Relaxed crystal structures

RbIF4 (I4/mcm), relaxed in r2SCAN:
{"group": "I4/mcm", "cell": {"a": 6.559, "c": 11.743}, "sites": [["Rb", "4a", 0, 0, 0.25], ["I", "4d", 0, 0.5, 0], ["F", "16l", 0.1546, 0.6546, 0.1237]]}

PbHgF4 (I4/mcm), relaxed in r2SCAN:
{"group": "I4/mcm", "cell": {"a": 5.745, "c": 11.531}, "sites": [["Pb", "4a", 0, 0, 0.25], ["Hg", "4d", 0, 0.5, 0], ["F", "16l", 0.2264, 0.7264, 0.1202]]}

BaHgF4 (I4/mcm), relaxed in r2SCAN:
{"group": "I4/mcm", "cell": {"a": 6.035, "c": 11.757}, "sites": [["Ba", "4a", 0, 0, 0.25], ["Hg", "4d", 0, 0.5, 0], ["F", "16l", 0.2028, 0.7028, 0.1207]]}

TlLuF4 (I4/mcm), relaxed in r2SCAN:
{"group": "I4/mcm", "cell": {"a": 5.316, "c": 13.349}, "sites": [["Lu", "4a", 0, 0, 0.25], ["Tl", "4d", 0, 0.5, 0], ["F", "16l", 0.2215, 0.7215, 0.1583]]}

LuAgF4 (I4/mcm), relaxed in r2SCAN:
{"group": "I4/mcm", "cell": {"a": 5.248, "c": 12.126}, "sites": [["Lu", "4a", 0, 0, 0.25], ["Ag", "4d", 0, 0.5, 0], ["F", "16l", 0.2001, 0.7001, 0.1513]]}

LuAgF4 (P-6), relaxed in r2SCAN:
{"group": "P-6", "cell": {"a": 6.112, "c": 6.877}, "sites": [["Ag", "1a", 0, 0, 0], ["Ag", "2h", "1/3", "2/3", 0.2164], ["Lu", "1b", 0, 0, 0.5], ["Lu", "2i", "2/3", "1/3", 0.2508], ["F", "3j", 0.4562, 0.0685, 0], ["F", "3k", 0.4276, 0.0637, 0.5], ["F", "6l", 0.2641, 0.2597, 0.2741]]}

LuAgF4 (P4/nbm), relaxed in r2SCAN:
{"group": "P4/nbm", "origin": 1, "cell": {"a": 5.244, "c": 6.061}, "sites": [["Lu", "2a", 0, 0, 0], ["Ag", "2d", 0, 0.5, 0.5], ["F", "8m", 0.1983, 0.6983, 0.1969]]}
